Relaxed surfaces of LuIn2Tl3Se6 (C2/m)

Miller indices refer to the conventional cell with roughly a = 7.0 Å, b = 12.1 Å, c = 8.0 Å, beta = 106.9°. A slab's termination, or an adsorbate's site, needn't be the most stable one. Unless it was free, the lattice is the bulk crystal's, which may come from another functional.

A (001) slab (8 In, 4 Lu, 24 Se and 12 Tl atoms), relaxed in r2SCAN+rVV10:
48
Lattice="6.9844 0 0 -0.0158 12.1064 0 0 0 30.6075" pbc="T T F"
Tl 2.327 3.949 7.953
Tl 2.32 8.066 7.979
Tl 5.783 10.213 7.967
Se 1.124 6.057 9.847
Se 1.157 2.039 9.947
Se 4.644 3.961 9.894
Se 4.651 8.12 9.902
Se 1.11 10.038 9.93
Se 4.564 12.063 9.94
In 3.45 2.057 11.446
In 6.954 3.975 11.446
Lu 3.471 6.007 11.398
Lu 6.927 -0.001 11.485
In 0.025 8.074 11.504
In 3.532 10.117 11.5
Se 5.864 6.037 12.929
Se 2.337 0.003 13.014
Se 5.75 2.034 13.017
Se 2.266 4.062 13.029
Se 2.354 8.106 12.965
Se 5.821 10.034 13.074
Tl 4.673 0.005 15.321
Tl 1.143 2.016 15.287
Tl 4.608 4.046 15.316
Tl 1.159 6.119 15.258
Tl 4.641 8.008 15.349
Tl 1.192 10.081 15.291
Se 6.963 4.093 17.534
Se 3.478 2.018 17.594
Se 3.446 6.021 17.643
Se 3.534 10.065 17.578
Se 0.05 12.093 17.59
Se 6.92 8.09 17.678
Lu 5.873 2.022 19.123
In 2.268 4.011 19.108
In 5.775 6.053 19.104
Lu 2.329 8.12 19.209
In 5.83 10.152 19.161
In 2.35 12.071 19.162
Se 1.236 2.064 20.667
Se 4.69 4.089 20.677
Se 1.149 6.007 20.706
Se 1.156 10.166 20.713
Se 4.643 12.088 20.66
Se 4.676 8.07 20.76
Tl 0.017 3.914 22.64
Tl 3.48 6.062 22.629
Tl 3.473 10.178 22.655

A (001) slab (4 In, 2 Lu, 12 Se and 6 Tl atoms), relaxed in r2SCAN+rVV10 with the first 9 atoms held:
24
Lattice="6.9844 0 0 -3.4843 6.0532 0 0 0 28.3161" pbc="T T F"
Lu 0 0 11.462
In 3.496 2.017 11.462
In 0.004 4.036 11.462
Se 5.803 2.044 13.012
Se 2.316 4.006 12.99
Se -1.123 6.049 13.012
Tl 1.166 2.016 15.304
Tl 4.633 4.05 15.304
Tl 1.199 6.036 15.304
Tl 5.775 2.096 7.797
Tl 2.288 3.957 7.8
Tl -1.065 6.051 7.797
Se 4.683 0.003 9.728
Se 1.152 1.992 9.727
Se -2.334 4.06 9.728
Se 3.509 1.999 17.199
Se -0.018 4.038 17.199
Se 0.02 0.035 17.294
Lu 2.317 4.008 18.86
In 5.816 1.966 19.102
In -1.198 6.021 19.102
Se 4.647 3.983 20.35
Se 1.133 6.014 20.35
Se 1.158 2.003 20.364

A (10-1) slab (8 In, 4 Lu, 24 Se and 12 Tl atoms), relaxed in r2SCAN+rVV10:
48
Lattice="8.9852 0 0 0 12.0927 0 0 0 24.6167" pbc="T T F"
Se 7.04 2.027 7.548
Se 7.122 6.046 7.479
Se 7.04 10.066 7.548
Tl 4.367 0 7.747
Tl 4.32 4.063 7.778
Tl 4.32 8.03 7.778
Se 1.777 2.074 8.001
Se 1.758 6.046 7.994
Se 1.777 10.018 8.001
Lu 8.827 0 8.106
In 8.763 4.037 8.135
In 8.763 8.056 8.135
Tl 6.299 1.981 10.639
Tl 6.299 6.046 10.616
Tl 6.299 10.112 10.639
Se 8.84 0 10.799
In 1.812 2.024 10.776
Se 8.815 4 10.81
Lu 1.786 6.046 10.78
Se 8.815 8.093 10.81
In 1.812 10.068 10.776
Se 3.649 0 10.922
Se 3.704 4.009 10.973
Se 3.704 8.084 10.973
Se 1.733 2.037 13.643
Se 1.733 10.056 13.643
Se 1.788 6.046 13.695
Lu 3.651 0 13.837
Se 5.607 2.046 13.806
In 3.624 4.022 13.84
Se 5.582 6.046 13.818
In 3.624 8.071 13.84
Se 5.607 10.046 13.806
Tl 8.123 0 14.001
Tl 8.123 4.066 13.978
Tl 8.123 8.027 13.978
In 5.659 2.01 16.482
Lu 5.595 6.046 16.511
In 5.659 10.083 16.482
Se 3.679 0 16.623
Se 3.66 3.972 16.616
Se 3.66 8.121 16.616
Tl 1.117 1.983 16.839
Tl 1.117 10.109 16.839
Tl 1.07 6.046 16.87
Se 7.3 0 17.138
Se 7.382 4.019 17.069
Se 7.382 8.073 17.069

A (131) slab (8 In, 4 Lu, 24 Se and 12 Tl atoms), relaxed in r2SCAN+rVV10:
48
Lattice="9.8462 0 0 4.8959 11.048 0 0 0 24.6342" pbc="T T F"
Se 3.332 1.524 7.481
Se 9.915 8.935 7.512
Se 11.67 5.242 7.594
Tl 6.745 0.802 7.778
Tl 5.067 4.497 7.752
Tl 13.266 8.209 7.803
Se 0.026 0.018 7.994
Se 8.296 3.659 8.003
Se 6.542 7.404 8.026
Lu 9.188 6.346 8.114
In 7.549 10.05 8.127
In 10.885 2.696 8.16
Tl 4.087 1.867 10.618
Tl 10.658 9.207 10.616
Tl 2.458 5.523 10.674
Lu 0.003 0.005 10.783
Se 10.79 2.668 10.843
In 8.207 3.676 10.786
Se 9.185 6.344 10.802
In 6.554 7.378 10.791
Se 7.531 10.007 10.799
Se 5.71 4.769 10.937
Se 7.268 1.093 10.969
Se 4.015 8.404 10.987
Se 6.602 7.424 13.647
Se 0.01 0.01 13.697
Se 8.299 3.687 13.665
In 7.36 1.103 13.848
Se 4.777 2.112 13.791
Se 3.085 5.821 13.835
In 4.063 8.449 13.844
Se 11.278 9.484 13.832
Lu 5.718 4.774 13.852
Tl 1.633 2.913 14.016
Tl 9.805 6.621 14.018
Tl 8.159 10.304 13.96
In 4.682 2.083 16.474
In 3.068 5.777 16.508
Lu 11.275 9.482 16.52
Se 7.271 1.121 16.631
Se 5.695 4.761 16.64
Se 4.074 8.424 16.608
Tl 7.197 7.618 16.831
Tl 0.654 0.283 16.883
Tl 8.822 3.978 16.856
Se 8.793 10.585 17.04
Se 10.547 6.893 17.122
Se 2.389 3.256 17.153
